Relaxed surfaces of Fe2Co3Al (P-3m1)

Miller indices refer to the conventional cell with roughly a = 4.0 Å, c = 9.8 Å. A slab's termination, or an adsorbate's site, needn't be the most stable one. Unless it was free, the lattice is the bulk crystal's, which may come from another functional.

A (10-14) slab (8 Al, 24 Co and 16 Fe atoms, net moment 77.5 μB), relaxed in RPBE:
48
Lattice="4.0672 0 0 0 17.264 0 0 0 20.3046" pbc="T T F"
Al 2.034 2.886 7.003
Al 2.034 8.631 7.007
Fe 2.034 0.017 7.141
Fe 2.034 11.506 7.102
Fe 2.034 14.393 7.09
Co 0 1.442 7.174
Co 0 4.321 7.174
Fe 2.034 5.759 7.162
Co 0 7.195 7.174
Co 0 10.095 7.21
Co 0 12.957 7.21
Co 0 15.802 7.181
Co 2.034 1.45 9.12
Fe 0 2.88 9.122
Co 2.034 4.317 9.114
Co 2.034 7.225 9.149
Fe 0 8.624 9.113
Fe 0 11.512 9.125
Co 2.034 12.928 9.093
Fe 0 14.407 9.139
Co 2.034 15.81 9.089
Al 0 0.011 9.165
Al 0 5.758 9.162
Co 2.034 10.091 9.154
Al 2.034 2.881 11.14
Al 2.034 14.397 11.142
Fe 2.034 0.011 11.182
Co 0 1.441 11.185
Co 0 4.346 11.215
Fe 2.034 5.748 11.165
Co 0 7.227 11.212
Fe 2.034 8.644 11.179
Co 0 10.064 11.15
Fe 2.034 11.531 11.191
Co 0 12.93 11.156
Co 0 15.838 11.19
Co 2.034 1.45 13.131
Co 2.034 4.353 13.124
Co 2.034 7.198 13.094
Co 2.034 10.061 13.095
Co 2.034 12.96 13.131
Fe 0 14.397 13.143
Co 2.034 15.834 13.13
Fe 0 2.874 13.163
Fe 0 5.763 13.215
Fe 0 8.65 13.203
Al 0 0.005 13.301
Al 0 11.524 13.297

A (10-14) slab with H added as an adsorbate (16 Al, 48 Co, 32 Fe and 1 H atoms, net moment 154.4 μB), relaxed in RPBE with the first 48 atoms held:
97
Lattice="8.1343 0 0 0 17.264 0 0 0 20.3046" pbc="T T F"
Al 2.034 2.886 5.753
Al 6.101 2.886 5.753
Al 2.034 8.631 5.757
Al 6.101 8.631 5.757
Fe 2.034 14.393 5.84
Fe 6.101 14.393 5.84
Fe 2.034 0.017 5.891
Fe 6.101 0.017 5.891
Co 0 1.442 5.924
Co 4.067 1.442 5.924
Co 0 4.321 5.924
Co 4.067 4.321 5.924
Fe 2.034 5.759 5.912
Fe 6.101 5.759 5.912
Co 0 7.195 5.924
Co 4.067 7.195 5.924
Fe 2.034 11.506 5.852
Fe 6.101 11.506 5.852
Co 0 15.802 5.931
Co 4.067 15.802 5.931
Co 0 10.095 5.96
Co 4.067 10.095 5.96
Co 0 12.957 5.96
Co 4.067 12.957 5.96
Co 2.034 12.928 7.843
Co 6.101 12.928 7.843
Co 2.034 15.81 7.839
Co 6.101 15.81 7.839
Al 0 0.011 7.915
Al 4.067 0.011 7.915
Co 2.034 1.45 7.87
Co 6.101 1.45 7.87
Fe 0 2.88 7.872
Fe 4.067 2.88 7.872
Co 2.034 4.317 7.864
Co 6.101 4.317 7.864
Al 0 5.758 7.912
Al 4.067 5.758 7.912
Co 2.034 7.225 7.899
Co 6.101 7.225 7.899
Fe 0 8.624 7.863
Fe 4.067 8.624 7.863
Co 2.034 10.091 7.904
Co 6.101 10.091 7.904
Fe 0 11.512 7.875
Fe 4.067 11.512 7.875
Fe 0 14.407 7.889
Fe 4.067 14.407 7.889
Fe 2.033 0.004 9.938
Fe 6.1 0.012 9.928
Co 0.001 1.437 9.936
Co 4.064 1.439 9.935
Al 2.033 2.88 9.892
Al 6.1 2.878 9.892
Fe 2.034 5.749 9.915
Fe 6.101 5.749 9.915
Fe 2.033 8.645 9.928
Fe 6.101 8.647 9.93
Co 0.002 10.068 9.902
Co 4.065 10.066 9.901
Fe 2.034 11.539 9.949
Fe 6.101 11.53 9.938
Co 4.065 12.931 9.902
Co 8.133 12.931 9.9
Al 2.034 14.398 9.879
Al 6.104 14.397 9.891
Co 4.065 15.838 9.936
Co 8.132 15.839 9.935
Co -0.001 4.344 9.967
Co 4.067 4.344 9.967
Co 0 7.229 9.962
Co 4.067 7.229 9.963
Co 2.033 7.2 11.842
Co 6.101 7.201 11.842
Co 2.033 10.069 11.843
Co 6.102 10.072 11.842
Co 2.033 1.439 11.876
Co 6.103 1.436 11.876
Fe 0.001 2.871 11.913
Fe 4.069 2.872 11.913
Co 2.034 4.357 11.872
Co 6.101 4.354 11.872
Co 2.036 13.001 11.888
Co 6.099 12.959 11.873
Fe 4.105 14.398 11.899
Fe 8.109 14.398 11.919
Co 2.035 15.797 11.887
Co 6.099 15.838 11.871
Fe 4.068 5.765 11.966
Fe 8.133 5.765 11.965
Fe 0 8.654 11.953
Fe 4.069 8.654 11.952
Al 0.012 11.544 12.048
Al 4.054 11.536 12.044
Al 4.054 17.261 12.05
Al 0.012 17.254 12.052
H 1.595 14.406 12.831

A (10-14) slab with H added as an adsorbate (16 Al, 48 Co, 32 Fe and 1 H atoms, net moment 154.4 μB), relaxed in RPBE with the first 48 atoms held:
97
Lattice="8.1343 0 0 0 17.264 0 0 0 20.3046" pbc="T T F"
Al 2.034 2.886 5.753
Al 6.101 2.886 5.753
Al 2.034 8.631 5.757
Al 6.101 8.631 5.757
Fe 2.034 14.393 5.84
Fe 6.101 14.393 5.84
Fe 2.034 0.017 5.891
Fe 6.101 0.017 5.891
Co 0 1.442 5.924
Co 4.067 1.442 5.924
Co 0 4.321 5.924
Co 4.067 4.321 5.924
Fe 2.034 5.759 5.912
Fe 6.101 5.759 5.912
Co 0 7.195 5.924
Co 4.067 7.195 5.924
Fe 2.034 11.506 5.852
Fe 6.101 11.506 5.852
Co 0 15.802 5.931
Co 4.067 15.802 5.931
Co 0 10.095 5.96
Co 4.067 10.095 5.96
Co 0 12.957 5.96
Co 4.067 12.957 5.96
Co 2.034 12.928 7.843
Co 6.101 12.928 7.843
Co 2.034 15.81 7.839
Co 6.101 15.81 7.839
Al 0 0.011 7.915
Al 4.067 0.011 7.915
Co 2.034 1.45 7.87
Co 6.101 1.45 7.87
Fe 0 2.88 7.872
Fe 4.067 2.88 7.872
Co 2.034 4.317 7.864
Co 6.101 4.317 7.864
Al 0 5.758 7.912
Al 4.067 5.758 7.912
Co 2.034 7.225 7.899
Co 6.101 7.225 7.899
Fe 0 8.624 7.863
Fe 4.067 8.624 7.863
Co 2.034 10.091 7.904
Co 6.101 10.091 7.904
Fe 0 11.512 7.875
Fe 4.067 11.512 7.875
Fe 0 14.407 7.889
Fe 4.067 14.407 7.889
Fe 2.034 0.007 9.929
Fe 6.101 0.008 9.932
Co 0.001 1.438 9.935
Co 4.066 1.438 9.935
Al 2.034 2.88 9.891
Al 6.101 2.878 9.892
Fe 2.034 5.749 9.916
Fe 6.101 5.749 9.916
Fe 2.034 8.645 9.929
Fe 6.101 8.647 9.93
Co 0.001 10.068 9.9
Co 4.066 10.068 9.9
Fe 2.034 11.535 9.939
Fe 6.101 11.534 9.941
Co 0 12.934 9.905
Co 4.067 12.934 9.905
Al 2.034 14.398 9.88
Al 6.101 14.397 9.892
Co 0 15.836 9.94
Co 4.067 15.836 9.94
Co 0 4.344 9.967
Co 4.068 4.344 9.967
Co 0 7.229 9.963
Co 4.067 7.229 9.963
Co 2.034 7.2 11.842
Co 6.101 7.202 11.842
Co 2.034 10.076 11.839
Co 6.101 10.069 11.842
Co 2.034 1.434 11.873
Co 6.101 1.44 11.876
Fe 0.001 2.87 11.912
Fe 4.066 2.87 11.912
Co 2.034 4.356 11.872
Co 6.101 4.352 11.872
Co 2.034 12.976 11.877
Co 6.101 12.97 11.877
Fe 4.076 14.398 11.925
Fe 8.126 14.398 11.925
Co 2.034 15.822 11.876
Co 6.101 15.827 11.876
Fe 4.069 5.765 11.966
Fe 8.133 5.765 11.966
Fe 0.001 8.656 11.952
Fe 4.066 8.656 11.952
Al 0.006 11.538 12.047
Al 4.061 11.538 12.047
Al 0.005 17.26 12.053
Al 4.062 17.26 12.053
H 2.034 14.405 12.834

A (10-14) slab with H added as an adsorbate (16 Al, 48 Co, 32 Fe and 1 H atoms, net moment 154.6 μB), relaxed in RPBE with the first 48 atoms held:
97
Lattice="8.1343 0 0 0 17.264 0 0 0 20.3046" pbc="T T F"
Al 2.034 2.886 5.753
Al 6.101 2.886 5.753
Al 2.034 8.631 5.757
Al 6.101 8.631 5.757
Fe 2.034 14.393 5.84
Fe 6.101 14.393 5.84
Fe 2.034 0.017 5.891
Fe 6.101 0.017 5.891
Co 0 1.442 5.924
Co 4.067 1.442 5.924
Co 0 4.321 5.924
Co 4.067 4.321 5.924
Fe 2.034 5.759 5.912
Fe 6.101 5.759 5.912
Co 0 7.195 5.924
Co 4.067 7.195 5.924
Fe 2.034 11.506 5.852
Fe 6.101 11.506 5.852
Co 0 15.802 5.931
Co 4.067 15.802 5.931
Co 0 10.095 5.96
Co 4.067 10.095 5.96
Co 0 12.957 5.96
Co 4.067 12.957 5.96
Co 2.034 12.928 7.843
Co 6.101 12.928 7.843
Co 2.034 15.81 7.839
Co 6.101 15.81 7.839
Al 0 0.011 7.915
Al 4.067 0.011 7.915
Co 2.034 1.45 7.87
Co 6.101 1.45 7.87
Fe 0 2.88 7.872
Fe 4.067 2.88 7.872
Co 2.034 4.317 7.864
Co 6.101 4.317 7.864
Al 0 5.758 7.912
Al 4.067 5.758 7.912
Co 2.034 7.225 7.899
Co 6.101 7.225 7.899
Fe 0 8.624 7.863
Fe 4.067 8.624 7.863
Co 2.034 10.091 7.904
Co 6.101 10.091 7.904
Fe 0 11.512 7.875
Fe 4.067 11.512 7.875
Fe 0 14.407 7.889
Fe 4.067 14.407 7.889
Fe 2.033 0.012 9.935
Fe 6.101 0.01 9.933
Co 4.067 1.438 9.932
Co 8.133 1.451 9.946
Al 2.034 2.881 9.894
Al 6.1 2.882 9.891
Fe 6.102 5.747 9.911
Fe 2.037 5.751 9.905
Fe 2.034 8.643 9.929
Fe 6.103 8.642 9.929
Co 0.001 10.063 9.902
Co 4.069 10.065 9.901
Fe 2.035 11.531 9.942
Fe 6.102 11.531 9.942
Co 0.001 12.93 9.904
Co 4.068 12.93 9.904
Al 2.034 14.398 9.892
Al 6.102 14.397 9.892
Co 0 15.84 9.941
Co 4.068 15.838 9.939
Co 4.059 4.347 9.97
Co 8.132 4.347 9.954
Co 0 7.218 9.969
Co 4.068 7.229 9.959
Co 2.042 7.204 11.835
Co 6.107 7.19 11.839
Co 2.037 10.06 11.842
Co 6.103 10.061 11.843
Co 2.046 1.439 11.874
Co 6.108 1.453 11.874
Fe 4.072 2.872 11.911
Fe 8.132 2.876 11.932
Co 2.047 4.346 11.883
Co 6.082 4.356 11.869
Co 2.036 12.962 11.88
Co 6.103 12.962 11.881
Fe 0.002 14.397 11.891
Fe 4.07 14.397 11.891
Co 2.036 15.833 11.88
Co 6.106 15.834 11.879
Al 4.075 0.004 12.049
Fe 0.003 5.758 11.986
Fe 4.067 5.766 11.966
Fe 0.001 8.645 11.956
Fe 4.074 8.653 11.955
Al 0.003 11.524 12.047
Al 4.07 11.526 12.046
Al 0.003 0.015 12.052
H 0.702 4.281 12.903

A (10-14) slab with N added as an adsorbate (16 Al, 48 Co, 32 Fe and 1 N atoms, net moment 153.6 μB), relaxed in RPBE with the first 48 atoms held:
97
Lattice="8.1343 0 0 0 17.264 0 0 0 20.3046" pbc="T T F"
Al 2.034 2.886 5.753
Al 6.101 2.886 5.753
Al 2.034 8.631 5.757
Al 6.101 8.631 5.757
Fe 2.034 14.393 5.84
Fe 6.101 14.393 5.84
Fe 2.034 0.017 5.891
Fe 6.101 0.017 5.891
Co 0 1.442 5.924
Co 4.067 1.442 5.924
Co 0 4.321 5.924
Co 4.067 4.321 5.924
Fe 2.034 5.759 5.912
Fe 6.101 5.759 5.912
Co 0 7.195 5.924
Co 4.067 7.195 5.924
Fe 2.034 11.506 5.852
Fe 6.101 11.506 5.852
Co 0 15.802 5.931
Co 4.067 15.802 5.931
Co 0 10.095 5.96
Co 4.067 10.095 5.96
Co 0 12.957 5.96
Co 4.067 12.957 5.96
Co 2.034 12.928 7.843
Co 6.101 12.928 7.843
Co 2.034 15.81 7.839
Co 6.101 15.81 7.839
Al 0 0.011 7.915
Al 4.067 0.011 7.915
Co 2.034 1.45 7.87
Co 6.101 1.45 7.87
Fe 0 2.88 7.872
Fe 4.067 2.88 7.872
Co 2.034 4.317 7.864
Co 6.101 4.317 7.864
Al 0 5.758 7.912
Al 4.067 5.758 7.912
Co 2.034 7.225 7.899
Co 6.101 7.225 7.899
Fe 0 8.624 7.863
Fe 4.067 8.624 7.863
Co 2.034 10.091 7.904
Co 6.101 10.091 7.904
Fe 0 11.512 7.875
Fe 4.067 11.512 7.875
Fe 0 14.407 7.889
Fe 4.067 14.407 7.889
Fe 6.101 0.012 9.947
Al 2.034 2.875 9.917
Al 6.101 2.881 9.9
Fe 6.101 5.747 9.919
Fe 2.034 5.786 9.879
Fe 2.034 8.66 9.922
Fe 6.101 8.656 9.92
Co 0 10.072 9.898
Co 4.067 10.072 9.898
Fe 2.034 11.531 9.935
Fe 6.101 11.533 9.937
Co -0.001 12.927 9.901
Co 4.068 12.927 9.901
Al 2.034 14.382 9.884
Al 6.101 14.388 9.885
Co 4.069 15.826 9.932
Co 8.132 15.826 9.932
Fe 2.034 17.23 9.897
Co 0.011 1.44 9.961
Co 4.056 1.44 9.961
Co 0.014 4.349 9.99
Co 4.053 4.349 9.99
Co 4.07 7.24 9.955
Co 8.131 7.24 9.955
Co 2.034 7.233 11.823
Co 6.101 7.242 11.832
Co 2.034 10.076 11.841
Co 6.101 10.069 11.841
Co 2.034 1.236 11.903
Co 6.101 1.486 11.895
Co 6.101 4.321 11.882
Co 2.034 4.568 11.906
Co 2.034 12.947 11.874
Co 6.101 12.955 11.88
Fe 0.001 14.375 11.887
Fe 4.066 14.375 11.887
Co 2.034 15.795 11.865
Co 6.101 15.801 11.873
Fe 0.037 2.883 11.992
Fe 4.03 2.883 11.992
Fe 4.111 5.828 11.965
Fe 8.09 5.828 11.965
Fe 0.004 8.672 11.953
Fe 4.063 8.672 11.953
Al 4.101 17.231 12.048
Al 8.101 17.231 12.048
Al 4.071 11.527 12.051
Al 8.131 11.527 12.051
N 2.034 2.894 12.491

A (10-14) slab with N added as an adsorbate (16 Al, 48 Co, 32 Fe and 1 N atoms, net moment 154.1 μB), relaxed in RPBE with the first 48 atoms held:
97
Lattice="8.1343 0 0 0 17.264 0 0 0 20.3046" pbc="T T F"
Al 2.034 2.886 5.753
Al 6.101 2.886 5.753
Al 2.034 8.631 5.757
Al 6.101 8.631 5.757
Fe 2.034 14.393 5.84
Fe 6.101 14.393 5.84
Fe 2.034 0.017 5.891
Fe 6.101 0.017 5.891
Co 0 1.442 5.924
Co 4.067 1.442 5.924
Co 0 4.321 5.924
Co 4.067 4.321 5.924
Fe 2.034 5.759 5.912
Fe 6.101 5.759 5.912
Co 0 7.195 5.924
Co 4.067 7.195 5.924
Fe 2.034 11.506 5.852
Fe 6.101 11.506 5.852
Co 0 15.802 5.931
Co 4.067 15.802 5.931
Co 0 10.095 5.96
Co 4.067 10.095 5.96
Co 0 12.957 5.96
Co 4.067 12.957 5.96
Co 2.034 12.928 7.843
Co 6.101 12.928 7.843
Co 2.034 15.81 7.839
Co 6.101 15.81 7.839
Al 0 0.011 7.915
Al 4.067 0.011 7.915
Co 2.034 1.45 7.87
Co 6.101 1.45 7.87
Fe 0 2.88 7.872
Fe 4.067 2.88 7.872
Co 2.034 4.317 7.864
Co 6.101 4.317 7.864
Al 0 5.758 7.912
Al 4.067 5.758 7.912
Co 2.034 7.225 7.899
Co 6.101 7.225 7.899
Fe 0 8.624 7.863
Fe 4.067 8.624 7.863
Co 2.034 10.091 7.904
Co 6.101 10.091 7.904
Fe 0 11.512 7.875
Fe 4.067 11.512 7.875
Fe 0 14.407 7.889
Fe 4.067 14.407 7.889
Co 4.073 1.425 9.933
Co 8.129 1.425 9.933
Al 2.034 2.85 9.854
Al 6.101 2.881 9.907
Fe 2.035 5.746 9.912
Fe 6.101 5.748 9.925
Fe 6.1 8.644 9.936
Fe 2.034 8.682 9.894
Co 4.071 10.079 9.898
Co 8.131 10.079 9.897
Fe 2.034 11.546 9.938
Fe 6.101 11.544 9.929
Co 0 12.937 9.901
Co 4.067 12.937 9.901
Al 2.034 14.397 9.885
Al 6.101 14.398 9.891
Co 0.001 15.833 9.937
Co 4.066 15.833 9.937
Fe 2.034 17.262 9.929
Fe 6.101 17.261 9.921
Co 0.011 4.343 9.99
Co 4.057 4.344 9.991
Co 0.01 7.232 9.984
Co 4.056 7.232 9.984
Co 2.034 10.085 11.83
Co 6.101 10.114 11.833
Co 2.034 1.431 11.858
Co 6.101 1.386 11.874
Fe 4.114 2.819 11.914
Fe 8.087 2.817 11.913
Co 2.035 4.084 11.911
Co 6.099 4.396 11.895
Co 6.099 7.163 11.86
Co 2.035 7.436 11.878
Co 2.034 12.981 11.879
Co 6.101 12.96 11.878
Fe 4.074 14.397 11.893
Fe 8.128 14.397 11.893
Co 2.034 15.815 11.877
Co 6.101 15.836 11.881
Fe 0.06 5.762 12.029
Fe 4.007 5.761 12.03
Fe 4.108 8.704 11.953
Fe 8.092 8.706 11.953
Al 0.011 11.544 12.047
Al 4.057 11.544 12.047
Al 0.015 17.251 12.055
Al 4.053 17.251 12.055
N 2.035 5.759 12.481

A (10-14) slab with N added as an adsorbate (16 Al, 48 Co, 32 Fe and 1 N atoms, net moment 153.6 μB), relaxed in RPBE with the first 48 atoms held:
97
Lattice="8.1343 0 0 0 17.264 0 0 0 20.3046" pbc="T T F"
Al 2.034 2.886 5.753
Al 6.101 2.886 5.753
Al 2.034 8.631 5.757
Al 6.101 8.631 5.757
Fe 2.034 14.393 5.84
Fe 6.101 14.393 5.84
Fe 2.034 0.017 5.891
Fe 6.101 0.017 5.891
Co 0 1.442 5.924
Co 4.067 1.442 5.924
Co 0 4.321 5.924
Co 4.067 4.321 5.924
Fe 2.034 5.759 5.912
Fe 6.101 5.759 5.912
Co 0 7.195 5.924
Co 4.067 7.195 5.924
Fe 2.034 11.506 5.852
Fe 6.101 11.506 5.852
Co 0 15.802 5.931
Co 4.067 15.802 5.931
Co 0 10.095 5.96
Co 4.067 10.095 5.96
Co 0 12.957 5.96
Co 4.067 12.957 5.96
Co 2.034 12.928 7.843
Co 6.101 12.928 7.843
Co 2.034 15.81 7.839
Co 6.101 15.81 7.839
Al 0 0.011 7.915
Al 4.067 0.011 7.915
Co 2.034 1.45 7.87
Co 6.101 1.45 7.87
Fe 0 2.88 7.872
Fe 4.067 2.88 7.872
Co 2.034 4.317 7.864
Co 6.101 4.317 7.864
Al 0 5.758 7.912
Al 4.067 5.758 7.912
Co 2.034 7.225 7.899
Co 6.101 7.225 7.899
Fe 0 8.624 7.863
Fe 4.067 8.624 7.863
Co 2.034 10.091 7.904
Co 6.101 10.091 7.904
Fe 0 11.512 7.875
Fe 4.067 11.512 7.875
Fe 0 14.407 7.889
Fe 4.067 14.407 7.889
Fe 2.034 0.01 9.931
Fe 6.1 0.009 9.932
Co -0.001 1.439 9.932
Co 4.068 1.44 9.934
Al 2.034 2.879 9.884
Al 6.099 2.88 9.89
Fe 2.027 5.749 9.922
Fe 6.108 5.747 9.916
Co 8.13 7.229 9.949
Fe 2.027 8.643 9.935
Fe 6.107 8.644 9.929
Co 4.068 10.066 9.9
Co 8.131 10.075 9.894
Fe 2.035 11.539 9.934
Fe 6.099 11.535 9.941
Co 4.069 12.934 9.901
Co 8.133 12.933 9.903
Al 2.033 14.398 9.891
Al 6.101 14.399 9.89
Co 0 15.84 9.94
Co 4.066 15.837 9.939
Co 4.067 4.346 9.965
Co 8.132 4.336 9.957
Co 4.065 7.225 9.97
Co 2.03 10.092 11.824
Co 6.11 10.059 11.836
Co 6.099 1.445 11.878
Co 2.035 1.451 11.873
Fe 4.07 2.867 11.911
Fe 8.13 2.865 11.909
Co 2.035 4.328 11.859
Co 6.109 4.353 11.866
Co 2.052 7.204 11.9
Co 6.061 7.201 11.854
Fe 4.068 8.666 11.948
Co 2.032 12.96 11.877
Co 6.1 12.97 11.879
Fe 0.001 14.399 11.891
Fe 4.067 14.399 11.892
Co 2.033 15.834 11.88
Co 6.101 15.834 11.88
Fe 0.002 5.699 12.022
Fe 4.067 5.75 11.965
Fe 0.006 8.715 12
Al 4.075 11.534 12.042
Al 8.127 11.531 12.045
Al 0.002 0.007 12.051
Al 4.066 0.004 12.05
N 0.494 7.214 12.887

A (10-14) slab (16 Al, 48 Co and 32 Fe atoms, net moment 154.7 μB), relaxed in RPBE with the first 48 atoms held:
96
Lattice="8.1343 0 0 0 17.264 0 0 0 20.3046" pbc="T T F"
Al 2.034 2.886 5.753
Al 6.101 2.886 5.753
Al 2.034 8.631 5.757
Al 6.101 8.631 5.757
Fe 2.034 14.393 5.84
Fe 6.101 14.393 5.84
Fe 2.034 0.017 5.891
Fe 6.101 0.017 5.891
Co 0 1.442 5.924
Co 4.067 1.442 5.924
Co 0 4.321 5.924
Co 4.067 4.321 5.924
Fe 2.034 5.759 5.912
Fe 6.101 5.759 5.912
Co 0 7.195 5.924
Co 4.067 7.195 5.924
Fe 2.034 11.506 5.852
Fe 6.101 11.506 5.852
Co 0 15.802 5.931
Co 4.067 15.802 5.931
Co 0 10.095 5.96
Co 4.067 10.095 5.96
Co 0 12.957 5.96
Co 4.067 12.957 5.96
Co 2.034 12.928 7.843
Co 6.101 12.928 7.843
Co 2.034 15.81 7.839
Co 6.101 15.81 7.839
Al 0 0.011 7.915
Al 4.067 0.011 7.915
Co 2.034 1.45 7.87
Co 6.101 1.45 7.87
Fe 0 2.88 7.872
Fe 4.067 2.88 7.872
Co 2.034 4.317 7.864
Co 6.101 4.317 7.864
Al 0 5.758 7.912
Al 4.067 5.758 7.912
Co 2.034 7.225 7.899
Co 6.101 7.225 7.899
Fe 0 8.624 7.863
Fe 4.067 8.624 7.863
Co 2.034 10.091 7.904
Co 6.101 10.091 7.904
Fe 0 11.512 7.875
Fe 4.067 11.512 7.875
Fe 0 14.407 7.889
Fe 4.067 14.407 7.889
Fe 2.034 0.01 9.932
Fe 6.101 0.011 9.934
Co 0 1.442 9.937
Co 4.067 1.442 9.937
Al 2.034 2.88 9.894
Al 6.101 2.881 9.892
Fe 2.034 5.75 9.915
Fe 6.101 5.749 9.916
Fe 2.034 8.646 9.927
Fe 6.101 8.646 9.928
Co 0 10.067 9.901
Co 4.067 10.067 9.901
Fe 2.034 11.533 9.942
Fe 6.101 11.534 9.942
Co 0 12.932 9.904
Co 4.067 12.932 9.904
Al 2.034 14.399 9.893
Al 6.101 14.398 9.891
Co 0 15.839 9.939
Co 4.067 15.839 9.939
Co 0 4.344 9.968
Co 4.067 4.344 9.968
Co 0 7.228 9.962
Co 4.067 7.228 9.962
Co 2.034 7.2 11.842
Co 6.101 7.202 11.843
Co 2.034 10.063 11.843
Co 6.101 10.062 11.842
Co 2.034 1.441 11.878
Co 6.101 1.448 11.876
Fe 0.001 2.879 11.916
Fe 4.066 2.879 11.916
Co 2.034 4.36 11.875
Co 6.101 4.357 11.874
Co 2.034 12.963 11.88
Co 6.101 12.963 11.88
Fe 0.001 14.396 11.892
Fe 4.066 14.396 11.892
Co 2.034 15.836 11.882
Co 6.101 15.833 11.88
Fe -0.001 5.771 11.967
Fe 4.068 5.771 11.967
Fe 0.002 8.653 11.954
Fe 4.065 8.653 11.954
Al 0 11.526 12.046
Al 4.068 11.526 12.046
Al 4.069 0.006 12.053
Al 8.132 0.006 12.053
